Relaxed structures: amorphous SiO2/HfO2 with an oxide layer of 50% Tb and 50% Tl

Each slab has the added oxide between SiO2 below and HfO2 above. Learned potentials melted, quenched and relaxed it. DFT then relaxed only its middle, for up to 12 steps.

A slab (Hf24O104Si24Tb4Tl4), relaxed in r2SCAN:
160
Lattice="10.5 0 0 0 10.5 0 0 0 29" pbc="T T F"
O 3.835 1.949 5.336
O 5.42 7.312 5.334
O 4.566 9.791 5.418
O 7.179 9.641 5.496
O 4.214 4.76 5.583
O 2.009 0.063 5.769
O 0.617 8.298 5.826
O 9.753 10.49 5.827
O 2.869 7.014 5.873
Si 5.799 8.831 5.901
Si 3.579 0.453 5.979
O 0.619 5.64 5.962
Si 4.319 6.324 6.078
O 7.817 1.751 6.185
Si 3.627 3.347 6.181
Si 8.202 0.136 6.308
Si 0.658 9.84 6.324
O 2.006 3.444 6.359
Si 1.352 7.005 6.422
O 9.778 3.491 6.47
Si 0.667 4.243 6.792
Si 8.435 2.931 7.17
O 5.976 8.555 7.494
O 3.978 0.544 7.557
O 4.425 3.103 7.577
O 7.401 4.099 7.693
O 4.625 6.351 7.681
O 0.725 9.852 7.933
O 8.092 10.269 7.902
O 1.272 7.04 8.055
Si 4.677 1.736 8.416
O 0.771 4.534 8.39
O 8.822 2.155 8.537
Si 5.634 7.336 8.507
O 6.238 1.427 8.74
Si 7.788 0.97 8.951
O 6.863 6.361 8.956
Si 6.985 4.752 9.121
Si 1.521 5.751 9.13
Si 1.425 9.863 9.405
O 2.989 5.07 9.45
O 2.996 9.476 9.507
O 5.546 4.296 9.616
O 3.853 2.322 9.728
O 4.968 7.815 9.887
Si 4.03 3.947 10.024
O 1.271 0.818 10.14
O 0.576 8.794 10.239
O 8.047 4.299 10.257
O 0.828 6.053 10.537
O 7.681 0.754 10.557
Si 4.098 9.004 10.629
O 10.112 2.67 10.844
O 8.465 8.505 10.909
O 5.255 10.134 10.886
Si 0.404 1.341 11.4
Si 8.988 3.683 11.42
Si 9.932 8.827 11.371
Si 6.383 0.574 11.59
O 4.04 4.112 11.643
O 5.598 1.965 11.91
O 10.008 10.473 11.852
O 3.437 8.504 11.983
Si 0.373 6.065 12.1
Tl 6.97 7.38 12.053
O 9.518 5.076 12.188
O 10.451 7.625 12.429
O 8.317 2.911 12.665
Si 4.856 3.165 12.704
O 1.004 1.798 12.823
O 7.008 10.495 12.964
O 1.437 5.353 13.069
Tl 3.72 6.544 13.401
O 5.908 3.964 13.637
Tb 8.872 0.946 13.797
O 3.687 2.752 13.783
Tl 2.21 10.005 13.854
Tb 1.577 3.42 14.342
Tb 8.235 4.43 14.36
O 10.286 9.981 14.45
Tl 5.637 9.653 14.974
O 9.786 2.714 15.086
O 9.876 5.558 15.18
Tb 4.947 3.254 15.63
O 0.753 7.787 15.754
O 6.012 1.427 15.867
O 1.926 5.179 15.904
O 6.821 4.701 15.983
Si 0.617 6.198 15.953
O 8.452 0.495 16.115
O 8.049 8.211 16.051
Hf 9.823 9.173 16.12
O 2.746 2.687 16.392
Hf 9.667 1.929 16.957
O 0.475 0.161 17.309
O 0.495 6.039 17.601
Hf 6.869 1.267 17.672
O 8.186 3.021 17.656
O 5.978 6.568 17.746
O 0.615 2.946 17.791
O 5.683 3.117 17.79
Hf 2.153 1.365 17.922
Hf 7.125 4.74 17.907
Hf 7.425 8 17.9
O 6.342 9.779 17.863
Hf 1.889 4.469 18.007
O 3.782 0.333 18.079
O 9.366 8.533 18.306
O 8.72 0.766 18.716
O 3.734 5.089 18.675
O 8.408 6.148 18.655
O 2.844 2.836 19.093
O 3.732 8.236 19.212
Hf 4.794 6.635 19.39
Hf 10.272 6.652 19.369
Hf 4.898 9.827 19.351
Hf 10.224 10.143 19.38
Hf 4.702 3.198 19.484
O 5.846 1.339 19.691
O 1.171 0.937 19.753
O 6.081 4.775 19.825
O 1.007 5.069 19.795
O 6.295 8.205 19.854
O 0.764 8.323 19.893
O 10.199 3.035 21.498
O 4.944 3.051 21.497
O 4.948 6.541 21.497
O 10.203 6.538 21.5
O 4.946 10.038 21.49
O 10.196 10.044 21.493
O 2.223 3.045 21.697
O 7.473 3.045 21.692
O 2.226 6.542 21.693
O 7.478 6.539 21.686
O 2.223 10.043 21.685
O 7.47 10.04 21.696
Hf 1.108 1.292 21.979
Hf 6.36 1.293 21.979
Hf 1.11 4.793 21.984
Hf 6.357 4.793 21.982
Hf 1.11 8.293 21.977
Hf 6.359 8.288 21.978
Hf 3.694 3.044 23.083
Hf 8.944 3.04 23.08
Hf 3.695 6.543 23.082
Hf 8.943 6.539 23.08
Hf 3.694 10.042 23.073
Hf 8.946 10.04 23.078
O 4.986 1.294 23.445
O 4.988 8.293 23.449
O 10.237 8.295 23.446
O 2.547 1.291 23.504
O 7.797 1.293 23.506
O 10.237 1.288 23.452
O 2.546 4.796 23.514
O 4.988 4.796 23.457
O 7.796 4.793 23.508
O 10.237 4.788 23.454
O 2.547 8.296 23.503
O 7.797 8.286 23.506

A slab (Hf24O104Si24Tb4Tl4), relaxed in r2SCAN:
160
Lattice="10.5 0 0 0 10.5 0 0 0 29" pbc="T T F"
O 3.696 0.195 5.189
O 1.957 2.213 5.227
O 0.95 10.071 5.276
O 6.264 9.827 5.39
Si 2.177 0.62 5.649
O 7.103 7.134 5.563
O 8.821 9.131 5.572
O 6.562 4.452 5.657
O 1.336 4.87 5.743
O 9.173 5.46 5.653
O 0.394 7.495 5.904
Si 5.102 0.3 6.046
O 3.919 3.954 6.002
Si 7.304 8.705 6.018
Si 2.313 3.588 6.093
Si 7.601 5.665 6.1
Si 10.387 9.056 6.06
O 5.554 1.892 6.166
Si 0.138 5.901 6.254
Si 5.445 3.518 6.46
O 2.238 0.575 7.258
O 4.855 10.169 7.53
O 2.057 3.175 7.641
O 6.982 8.707 7.631
O 10.259 9.547 7.603
O 7.612 5.646 7.722
O 0.058 5.784 7.869
O 5.776 3.847 8.05
Si 1.889 1.726 8.325
O 4.657 7.613 8.435
Si 5.565 8.991 8.396
O 0.335 1.472 8.722
Si 6.919 4.729 8.854
Si 10.296 10.442 8.931
O 1.654 4.655 9.537
O 2.887 2.185 9.55
Si 0.236 5.574 9.573
O 8.868 0.238 9.682
O 4.021 5.003 9.656
Si 4.794 6.428 9.685
O 7.596 3.629 9.784
O 6.321 5.907 9.773
O 5.811 9.575 9.867
Si 2.9 3.846 10.009
O 9.234 6.509 10.025
O 0.82 9.736 9.952
O 10.061 4.192 10.232
O 1.076 6.616 10.706
Si 8.72 3.782 10.938
Si 8.677 0.748 11.227
O 4.644 7.042 11.201
O 4.617 1.012 11.3
Si 5.716 10.337 11.282
Si 8.622 6.548 11.504
Si 0.883 10.124 11.52
O 8.841 2.321 11.604
O 3.192 3.329 11.586
O 7.183 0.375 11.694
O 1.92 0.831 11.749
O 7.305 7.47 11.791
O 9.888 0.011 12.04
Si 3.285 1.704 11.963
O 8.297 4.987 11.988
Si 0.936 7.204 12.176
Si 5.752 7.632 12.246
O 1.428 8.785 12.224
O 5.313 9.192 12.359
O 9.774 7.166 12.568
Tl 5.293 4.062 13.199
O 1.617 6.647 13.515
O 3.501 1.629 13.56
O 5.608 6.894 13.711
Tl 2.898 9.621 14.311
O 0.408 9.644 14.745
O 3.394 4.422 14.849
O 6.359 9.115 14.815
Tb 9.977 7.735 14.98
Si 6.23 7.569 15.16
Tb 3.024 6.405 15.278
Tl 10.495 4.137 15.393
Tb 3.075 2.471 15.514
O 8.414 1.177 15.554
O 7.687 7.018 15.685
Hf 10.073 0.351 16.066
O 1.002 1.881 16.081
O 4.949 7.238 16.135
Tb 6.563 0.225 16.167
O 1.136 7.063 16.203
O 4.95 1.768 16.311
O 9.238 8.989 16.752
Tl 7.789 3.363 16.925
O 10.315 3.743 17.779
O 6.389 8.914 17.776
O 2.929 3.328 17.858
O 3.075 6.072 17.892
Hf 8.135 7.587 17.909
O 10.163 0.828 18.036
O 3.027 8.59 17.98
O 2.905 0.845 18.082
O 6.53 6.278 18.119
O 9.874 6.495 18.112
O 6.457 1.086 18.231
Hf 1.373 7.32 18.208
Hf 4.613 2.016 18.34
Hf 4.775 7.509 18.302
Hf 1.174 2.264 18.358
O 4.969 3.741 19.333
O 8.161 3.819 19.343
O 0.992 8.939 19.39
O 8.332 8.914 19.426
Hf 3.028 4.77 19.483
Hf 9.927 4.882 19.481
Hf 2.914 9.981 19.552
Hf 6.563 10.134 19.591
Hf 6.61 4.994 19.669
Hf 9.883 10.226 19.674
O 1.26 3.683 19.825
O 4.775 8.95 19.756
O 1.344 6.178 19.917
O 4.665 6.215 20.006
O 1.221 0.942 20.07
O 4.638 0.928 20.06
O 8.252 6.246 20.094
O 8.231 0.836 20.16
O 2.984 5.023 21.709
O 6.486 5.023 21.705
O 9.982 5.022 21.707
O 2.977 10.273 21.708
O 6.481 10.273 21.709
O 9.98 10.272 21.709
O 2.985 2.3 21.909
O 6.487 2.301 21.905
O 9.985 2.3 21.907
O 9.985 7.55 21.903
O 2.984 7.551 21.903
O 6.483 7.55 21.9
Hf 1.234 1.188 22.194
Hf 4.737 1.19 22.193
Hf 8.235 1.188 22.195
Hf 1.234 6.439 22.19
Hf 4.733 6.439 22.188
Hf 8.234 6.438 22.188
Hf 2.986 3.774 23.295
Hf 6.487 3.778 23.293
Hf 9.985 3.774 23.295
Hf 2.983 9.026 23.293
Hf 6.482 9.023 23.292
Hf 9.982 9.025 23.293
O 1.234 2.628 23.722
O 4.738 2.631 23.719
O 8.235 2.631 23.719
O 1.235 5.07 23.663
O 4.737 5.071 23.662
O 8.234 5.074 23.666
O 1.233 7.879 23.715
O 4.734 7.879 23.716
O 8.231 7.88 23.712
O 1.231 10.32 23.667
O 4.731 10.321 23.665
O 8.232 10.321 23.669

A slab (Hf24O104Si24Tb4Tl4), relaxed in r2SCAN:
160
Lattice="10.5 0 0 0 10.5 0 0 0 29" pbc="T T F"
O 8.274 3.358 5.07
O 6.327 1.685 5.151
O 5.627 4.313 5.385
O 10.084 5.055 5.479
O 4.597 10.316 5.511
O 1.891 0.118 5.61
Si 6.782 3.162 5.641
O 0.167 2.249 5.784
Si 9.652 3.538 5.926
O 1.067 7.062 5.932
O 9.786 10.264 5.911
O 9.02 7.674 5.951
O 7.184 9.766 6.013
Si 5.993 0.391 6.079
O 3.303 5.57 6.226
O 3.271 8.268 6.151
Si 3.222 9.884 6.231
Si 0.534 0.724 6.313
Si 10.114 6.482 6.289
Si 8.67 9.215 6.441
Si 2.508 6.942 6.643
Si 4.653 4.762 6.651
O 6.888 3.154 7.27
O 4.352 3.371 7.487
O 9.363 3.619 7.509
O 5.704 0.952 7.603
O 5.41 5.811 7.617
O 3.261 10.345 7.783
O 0.81 0.624 7.943
O 9.987 6.098 7.881
Si 5.638 2.513 8.076
O 8.748 9.251 8.063
O 2.224 7.022 8.236
Si 9.175 4.836 8.548
O 6.569 7.898 8.561
Si 2.168 0.381 8.833
O 7.698 5.417 8.812
Si 6.348 6.304 8.816
Si 7.668 8.922 9.279
Si 1.958 7.835 9.607
O 1.891 9.46 9.613
O 5.779 2.599 9.654
O 2.309 1.512 9.938
O 9.884 4.43 9.917
O 6.767 10.107 9.954
Tl 9.623 1.79 10.061
O 5.676 5.998 10.244
O 0.546 7.415 10.275
O 3.175 7.345 10.546
O 8.627 8.424 10.504
O 4.352 0.453 10.979
O 7.896 3.241 11.141
Si 6.385 2.774 11.167
Si 9.969 7.988 11.342
Si 5.887 10.425 11.333
Si 2.982 1.187 11.411
Si 5.724 5.492 11.793
O 6.437 1.347 11.942
O 5.423 3.88 11.869
Tb 9.182 4.791 11.937
O 2.161 5.304 11.889
Si 3.053 6.668 12.005
O 2.797 2.624 12.123
O 0.151 9.21 12.232
O 2.238 0.12 12.374
O 9.576 6.878 12.406
O 5.934 9.262 12.4
O 7.136 5.753 12.487
O 4.518 6.278 12.56
Si 1.972 3.915 12.737
O 0.368 3.613 12.882
O 2.361 7.841 12.902
Si 1.597 9.262 13.005
Tl 7.449 7.775 13.732
Tl 10.324 1.304 14.053
O 2.621 4.201 14.167
O 1.575 9.623 14.591
Tl 5.108 10.205 14.701
O 7.97 3.941 15.232
O 3.716 8.407 15.812
O 1.111 2.7 15.883
O 4.545 5.179 15.903
Hf 2.956 3.789 16.04
Tb 9.977 4.189 16.01
Si 2.157 8.854 15.981
O 4.699 2.577 16.096
Hf 6.21 4.083 16.117
O 1.159 7.588 16.164
O 2.066 9.976 17.206
O 2 5.059 17.332
Tb 4.57 6.914 17.336
O 6.621 5.538 17.485
O 9.644 5.597 17.656
O 9.541 0.355 17.794
O 6.377 0.492 17.82
O 9.553 2.978 17.784
O 6.415 8.166 17.784
Tb 0.964 1.466 17.865
O 6.476 3.038 17.868
O 2.908 2.718 17.964
Hf 0.861 6.899 18.037
O 9.63 8.111 17.951
Hf 4.744 1.767 18.089
Hf 8.006 6.945 18.261
O 2.738 7.589 18.287
Hf 8.036 1.511 18.387
O 4.236 0.102 19.064
O 4.414 5.245 19.085
Hf 2.568 4.282 19.338
Hf 6.163 9.46 19.346
Hf 9.73 4.266 19.424
Hf 6.224 4.384 19.448
Hf 2.676 9.286 19.352
Hf 9.774 9.546 19.414
O 1.042 0.076 19.586
O 0.934 5.447 19.61
O 7.985 5.467 19.68
O 7.967 0.147 19.806
O 4.758 2.797 19.83
O 0.929 2.928 19.77
O 0.856 8.097 19.829
O 8.023 2.915 19.895
O 7.908 8.141 19.88
O 4.585 8.243 19.886
O 2.737 4.048 21.509
O 6.239 4.052 21.511
O 9.73 4.053 21.512
O 2.737 9.297 21.505
O 6.238 9.301 21.506
O 9.729 9.301 21.506
O 2.741 1.522 21.7
O 6.242 1.524 21.706
O 9.74 1.525 21.704
O 2.74 6.771 21.702
O 6.24 6.773 21.706
O 9.739 6.774 21.704
Hf 0.991 2.637 21.992
Hf 4.491 2.637 21.992
Hf 7.99 2.642 21.995
Hf 0.99 7.885 21.988
Hf 4.492 7.886 21.989
Hf 7.989 7.891 21.992
Hf 2.74 0.05 23.088
Hf 6.241 0.051 23.091
Hf 9.739 0.052 23.09
Hf 2.74 5.3 23.092
Hf 6.241 5.301 23.096
Hf 9.739 5.303 23.095
O 0.992 1.197 23.517
O 4.49 1.196 23.518
O 7.991 1.199 23.518
O 0.989 4.006 23.463
O 4.49 4.006 23.465
O 7.988 4.008 23.473
O 0.991 6.448 23.518
O 4.489 6.448 23.519
O 7.991 6.45 23.52
O 0.988 9.256 23.457
O 4.489 9.255 23.46
O 7.988 9.257 23.468

A slab (Hf24O104Si24Tb4Tl4), relaxed in r2SCAN:
160
Lattice="10.5 0 0 0 10.5 0 0 0 30" pbc="T T F"
O 10.432 10.447 5.403
O 2.629 0.649 5.504
O 0.204 5.222 5.501
O 7.85 9.579 5.526
O 2.8 4.302 5.62
O 0.784 2.546 5.681
O 5.471 4.987 5.732
O 8.093 5.905 5.692
O 6.049 7.687 5.885
O 9.876 7.841 5.854
O 5.212 10.276 5.9
Si 1.084 0.961 5.984
Si 1.238 4.073 6.082
Si 9.383 9.387 6.096
O 4.524 2.376 6.216
Si 6.55 6.152 6.199
Si 9.622 6.257 6.201
Si 4.257 4.004 6.316
Si 6.425 9.243 6.284
Si 4.026 0.804 6.372
O 1.032 0.646 7.572
O 1.184 4.244 7.694
O 9.28 9.691 7.701
O 6.723 6.075 7.793
O 9.85 6.064 7.82
O 3.598 0.367 7.906
O 4.113 4.438 7.873
O 6.734 9.429 7.886
Si 8.024 10.09 8.65
Si 2.177 0.593 8.694
O 7.815 1.216 8.74
Si 0.467 5.274 8.714
O 5.628 2.714 9.019
Si 4.694 4.015 9.307
Si 6.912 5.783 9.309
O 8.05 4.696 9.38
O 1.693 6.089 9.444
O 2.07 1.851 9.706
O 1.835 9.847 9.708
Si 6.896 2.018 9.81
O 10.322 4.411 9.919
O 5.54 5.211 9.953
O 7.242 7.12 10.149
O 8.346 9.557 10.128
O 3.541 3.774 10.416
Si 8.882 4.163 10.745
O 6.24 0.919 10.796
O 7.83 2.851 10.828
Si 2.736 2.528 11.004
Si 2.013 6.384 11.02
Si 1.352 9.344 11.164
O 1.219 7.773 11.257
O 3.563 6.504 11.493
O 3.763 1.506 11.749
Si 7.533 6.815 11.706
Si 8.829 9.501 11.653
O 10.412 9.912 11.7
O 8.326 5.408 11.805
O 1.253 5.396 12.027
O 9.759 3.483 12.076
O 2.553 9.679 12.245
O 1.805 2.905 12.276
O 8.477 8.026 12.269
Si 6.444 0.626 12.369
O 6.136 6.71 12.52
O 7.955 0.014 12.594
Si 3.783 0.166 12.646
Si 0.654 4.042 12.634
O 5.252 9.968 12.567
Si 4.563 6.189 12.79
O 4.589 4.649 13.242
O 6.128 1.784 13.435
Tl 7.835 3.821 13.925
O 4.107 7.147 14.008
O 3.486 0.475 14.202
O 0.455 4.279 14.207
Tb 4.104 2.812 14.284
Tb 2.892 8.748 14.688
Tl 6.748 7.867 15.047
O 0.782 8.946 14.952
Tl 10.214 0.733 15.071
O 2.491 3.291 15.777
Tl 6.099 0.521 15.862
Hf 1.01 4.519 16.082
O 5.014 2.497 16.207
O 1.603 6.495 16.23
O 9.233 6.508 16.327
Hf 0.084 7.989 16.485
O 9.151 9.488 16.561
O 3.733 8.8 16.667
O 10.001 3.595 16.987
Tb 3.493 2.664 17.767
O 2.019 0.979 18.028
Tb 3.127 6.691 17.991
O 1.538 8.459 18.016
O 9.842 1.047 18.14
O 7.466 4.519 18.077
O 2.184 4.594 18.072
Hf 8.429 6.318 18.118
O 7.158 8.09 18.072
O 7.379 1.192 18.158
Hf 3.231 9.845 18.274
Hf 8.79 2.825 18.369
Hf 8.588 9.908 18.413
O 4.678 0.648 18.563
O 9.621 7.97 18.593
O 5.139 6.042 18.913
O 9.921 5.476 19.111
O 4.122 8.373 19.295
O 4.961 3.08 19.48
Hf 0.752 1.133 19.626
Hf 5.97 7.83 19.636
Hf 0.989 4.507 19.712
Hf 6.125 1.374 19.75
O 10.178 2.894 19.814
Hf 6.261 4.537 19.758
Hf 0.655 8.274 19.803
O 1.885 6.49 20.049
O 9.951 9.956 20.033
O 7.469 2.869 20.124
O 7.041 9.904 20.128
O 2.147 2.745 20.176
O 7.46 6.372 20.236
O 2.023 9.864 20.179
O 6.045 8.113 21.686
O 0.908 4.681 21.804
O 6.036 4.848 21.79
O 0.847 1.057 21.872
O 0.829 8.066 21.876
O 3.351 8.139 21.91
O 6.163 1.173 21.967
O 3.428 4.677 21.97
O 3.368 1.02 22.056
Hf 2.528 2.884 22.197
Hf 2.321 6.339 22.216
Hf 7.355 9.833 22.203
O 8.623 4.377 22.259
Hf 2.24 9.835 22.28
Hf 7.564 6.204 22.387
O 8.599 8.229 22.43
O 8.674 0.745 22.855
Hf 7.475 2.682 23.345
Hf 4.838 8.111 23.325
Hf 10.202 4.563 23.443
Hf 4.957 4.812 23.479
Hf 10.26 7.904 23.481
Hf 4.89 0.925 23.577
Hf 10.435 1.225 23.576
O 4.114 2.889 23.648
O 1.198 2.888 23.723
O 1.008 6.315 23.785
O 3.695 6.429 23.814
O 6.186 6.641 23.761
O 6.133 9.648 23.773
O 9.068 6.255 23.904
O 0.606 9.8 23.929
O 3.583 9.772 23.886
O 9.285 2.835 24.285
O 6.646 4.168 24.265
O 6.416 1.615 24.585

A slab (Hf24O104Si24Tb4Tl4), relaxed in r2SCAN:
160
Lattice="10.5 0 0 0 10.5 0 0 0 29" pbc="T T F"
O 8.019 7.15 5.234
O 6.321 9.27 5.339
O 5.318 6.712 5.485
O 4.869 4.063 5.626
O 8.17 0.663 5.689
Si 6.573 7.713 5.811
O 5.598 1.404 5.861
O 0.346 6.641 5.881
O 3.066 2.214 6.039
Si 6.651 0.181 6.126
O 2.818 5.676 6.132
Si 4.449 5.534 6.226
O 0.367 1.914 6.277
Si 9.285 6.987 6.272
Si 4.62 2.615 6.359
O 8.524 3.012 6.458
Si 9.27 1.555 6.554
O 1.88 10.378 6.604
Si 1.857 1.486 6.836
Si 1.638 6.504 6.883
O 9.398 8.479 6.924
O 8.886 5.684 7.154
O 2.342 7.92 7.202
O 6.735 7.722 7.431
Si 8.494 4.187 7.571
O 6.513 10.289 7.724
O 4.791 5.529 7.821
Si 1.972 9.331 7.837
O 9.37 0.597 7.877
O 4.869 2.918 7.96
Si 9.541 9.507 8.18
O 7.057 4.287 8.271
O 1.124 5.967 8.349
O 2.27 1.735 8.424
Si 6.81 8.898 8.541
O 9.59 3.572 8.599
Si 5.484 4.293 8.616
O 0.569 9.319 8.674
O 3.149 9.835 8.829
O 8.322 9.012 9.181
O 2.691 3.878 9.676
Si 1.971 5.402 9.697
O 5.633 9.212 9.677
Si 2.638 2.194 9.865
Si 4.197 10.033 10.006
Tl 8.328 2.308 10.09
O 2.997 6.661 10.11
O 5.314 4.443 10.223
O 3.94 1.177 10.344
O 1.351 1.727 10.744
O 1.163 5.275 11.105
O 3.708 9.079 11.242
Si 3.631 7.465 11.395
Si 5.075 5.056 11.719
O 5.088 6.741 11.674
O 9.871 3.364 11.794
Si 0.532 2.297 12.022
O 3.552 4.72 12.278
Si 1.913 4.698 12.453
Tl 9.954 8.374 12.454
O 1.766 3.077 12.788
O 6.162 4.699 12.808
O 2.817 7.248 12.793
O 10.473 1.064 12.916
O 8.328 6.727 13.177
Tb 9.14 4.685 13.466
O 1.048 5.293 13.666
Tl 3.935 1.944 13.873
Tb 6.465 6.633 14.045
Si 9.491 1.263 14.237
O 8.73 2.653 14.308
Si 2.847 7.82 14.327
O 8.545 10.434 14.292
O 1.617 8.857 14.411
O 4.341 8.542 14.558
O 7.334 5.03 15.307
O 0.016 1.128 15.53
O 2.789 6.722 15.522
O 9.879 5.069 15.634
O 5.993 10.381 15.616
Tb 1.581 4.828 15.804
Si 4.593 9.615 15.84
O 3.039 3.106 15.932
O 6.943 7.869 15.908
O 3.163 10.423 15.95
Hf 7.971 9.626 16.018
Hf 1.066 9.956 15.982
O 9.872 8.766 16.133
Tl 6.281 2.482 16.182
Si 8.487 4.915 16.404
O 4.746 8.763 17.248
O 8.503 3.58 17.368
O 8.426 0.627 17.496
O 8.288 6.048 17.623
O 1.193 0.841 17.747
Hf 2.874 2.171 17.666
O 0.997 3.422 17.657
O 1.115 6.101 17.705
O 1.319 8.756 17.657
O 4.612 1.239 17.832
O 4.926 6.071 17.765
Tb 3.054 7.366 17.916
Hf 6.427 7.49 17.926
Hf 9.922 2.152 18.025
Hf 10.055 7.657 18.046
O 8.204 8.584 17.988
O 3.177 3.766 18.905
O 6.454 3.784 19.225
Hf 1.165 4.823 19.282
O 6.26 8.998 19.286
Hf 8.129 10.166 19.345
Hf 4.765 10.403 19.293
Hf 8.163 4.773 19.362
Hf 4.82 4.867 19.366
O 3.144 9.052 19.424
Hf 1.414 10.068 19.379
O 9.887 3.659 19.532
O 10.1 9.013 19.504
O 9.866 1.048 19.719
O 6.611 6.312 19.743
O 9.995 6.255 19.704
O 6.556 0.923 19.827
O 2.881 1.078 19.778
O 2.928 6.143 19.781
O 1.232 5.117 21.426
O 4.728 5.119 21.429
O 8.237 5.121 21.429
O 1.228 10.369 21.421
O 4.738 10.37 21.422
O 8.232 10.371 21.421
O 1.236 2.397 21.61
O 4.731 2.398 21.615
O 8.234 2.397 21.615
O 1.234 7.643 21.619
O 4.733 7.645 21.617
O 8.231 7.646 21.617
Hf 2.982 1.279 21.9
Hf 6.482 1.28 21.903
Hf 9.984 1.278 21.902
Hf 2.982 6.526 21.912
Hf 6.481 6.529 21.909
Hf 9.982 6.527 21.912
Hf 1.235 3.861 23.008
Hf 4.732 3.862 23.01
Hf 8.236 3.862 23.008
Hf 1.232 9.113 23.006
Hf 4.734 9.114 23.006
Hf 8.232 9.117 23.006
O 2.982 2.709 23.435
O 6.482 2.715 23.431
O 9.986 2.712 23.428
O 2.978 5.153 23.385
O 6.483 5.156 23.38
O 9.987 5.155 23.386
O 2.985 7.963 23.438
O 6.481 7.966 23.435
O 9.981 7.965 23.434
O 2.98 10.403 23.368
O 6.484 10.409 23.378
O 9.982 10.407 23.377

A slab (Hf24O104Si24Tb4Tl4), relaxed in r2SCAN:
160
Lattice="10.5 0 0 0 10.5 0 0 0 29" pbc="T T F"
O 5.676 0.878 5.07
O 5.989 3.707 5.202
O 4.788 8.552 5.286
O 7.83 5.786 5.477
O 5.156 6.067 5.832
O -0.001 6.681 5.925
Si 5.198 10.013 5.889
Si 5.959 2.256 5.952
Si 6.423 5.077 5.978
O 2.629 6.923 5.964
Si 4.192 7.309 6.192
O 2.158 2.069 6.346
O 1.403 4.589 6.341
Si 8.938 6.659 6.332
O 8.448 8.192 6.325
O 8.978 0.225 6.56
O 7.445 2.252 6.575
O 3.774 10.405 6.558
Si 1.363 6.176 6.665
O 10.113 2.678 6.868
O 6.44 9.789 6.91
Si 1.163 3.161 7.028
Si 3.377 1.341 7.142
O 4.737 2.256 7.052
Si 8.029 9.513 7.118
Si 8.837 1.728 7.173
O 6.666 4.734 7.572
O 8.926 6.031 7.843
O 4.245 7.67 7.789
Tl 1.263 9.511 7.936
O 1.363 6.406 8.292
O 6.693 7.176 8.413
Si 7.486 5.762 8.526
O 2.813 1.052 8.639
O 1.645 3.34 8.584
O 8.263 9.516 8.728
O 8.643 1.626 8.78
Si 5.213 7.354 9.03
Si 2.636 2.459 9.586
Si 8.511 0.289 9.718
O 4.701 5.924 9.661
O 3.938 3.398 9.833
Si 0.794 6.822 9.782
O 7.731 5.209 9.985
O 9.803 7.476 10.139
O 5.124 8.432 10.215
O 1.452 8.318 10.292
O 9.949 10.276 10.344
O 1.114 5.493 10.578
O 7.328 0.636 10.724
Si 4.455 4.688 10.725
Si 10.443 8.815 10.928
O 2.201 1.759 10.95
O 4.714 0.86 11.504
O 5.846 4.447 11.518
Si 7.228 5.36 11.548
O 6.738 6.924 11.719
O 3.301 5.026 11.801
Si 5.588 8.077 11.759
Si 6.244 0.504 11.96
Si 3.192 1.101 12.142
Si 1.731 5.282 12.098
O 6.38 9.399 12.316
O 8.404 5.016 12.549
O 10.301 8.911 12.493
O 2.582 10.276 12.73
O 0.828 4.212 12.877
O 1.349 6.635 12.895
O 4.524 7.743 12.873
O 6.712 1.391 13.188
Tl 9.799 1.959 13.243
O 3.235 2.357 13.162
Tb 2.546 8.331 13.771
Hf 10.005 5.54 13.875
O 8.941 7.284 14.077
Si 9.72 8.73 14.074
O 8.558 9.752 14.427
Tb 6.723 8.329 14.604
Si 3.076 2.705 14.731
O 9.557 3.997 15.025
O 0.58 8.766 14.954
Hf 6.221 1.38 15.139
O 3.279 4.26 15.098
O 6.525 3.54 15.154
O 5.671 10 15.21
O 4.189 1.728 15.465
O 1.787 2.261 15.608
O 0.515 6.154 15.551
O 3.01 7.773 15.803
O 5.685 6.877 15.902
O 7.836 1.562 16.27
Tb 5.101 4.751 16.346
Tl 10.349 0.555 16.422
Hf 8.132 3.48 16.387
Tb 1.066 4.27 16.535
Hf 1.215 7.616 16.922
Hf 4.496 7.763 17.324
Hf 3.379 1.766 17.47
O 5.145 2.798 17.566
O 9.802 3.546 17.686
O 7.026 4.444 17.743
O 10.227 8.702 17.771
O 6.015 8.882 17.915
O 2.655 3.55 17.965
O 1.514 5.96 18.069
O 2.72 8.512 18.125
O 1.882 0.702 18.249
O 4.282 5.99 18.231
O 4.343 0.637 18.848
O 9.777 1.069 19.115
O 6.888 1.363 19.227
Hf 6.197 3.161 19.232
Hf 2.784 4.897 19.423
Hf 9.766 9.678 19.471
Hf 2.772 9.933 19.543
Hf 6.106 10.077 19.496
Hf 9.829 2.954 19.567
Tl 7.315 6.463 19.575
O 7.936 9.129 20.046
O 8.058 3.666 20.097
O 1.074 3.796 20.088
O 4.441 3.813 20.075
O 4.494 8.97 20.166
O 1.008 9.099 20.172
O 2.747 5.099 21.74
O 6.245 5.102 21.739
O 9.738 5.103 21.74
O 2.746 10.35 21.741
O 6.246 10.353 21.741
O 9.739 10.354 21.742
O 2.751 2.574 21.932
O 6.251 2.576 21.937
O 9.75 2.578 21.938
O 2.751 7.824 21.933
O 6.252 7.827 21.938
O 9.749 7.828 21.938
Hf 1.001 3.69 22.224
Hf 4.5 3.691 22.224
Hf 7.999 3.693 22.227
Hf 1.001 8.94 22.225
Hf 4.502 8.941 22.226
Hf 7.999 8.944 22.229
Hf 2.751 1.104 23.324
Hf 6.25 1.106 23.327
Hf 9.749 1.107 23.327
Hf 2.751 6.354 23.323
Hf 6.251 6.354 23.326
Hf 9.749 6.357 23.326
O 0.997 5.061 23.692
O 4.5 5.06 23.696
O 7.995 5.063 23.699
O 0.997 10.311 23.694
O 4.501 10.311 23.697
O 7.996 10.314 23.701
O 1.003 2.252 23.751
O 4.498 2.253 23.751
O 8.002 2.256 23.753
O 1.003 7.502 23.75
O 4.5 7.502 23.752
O 8.002 7.505 23.753
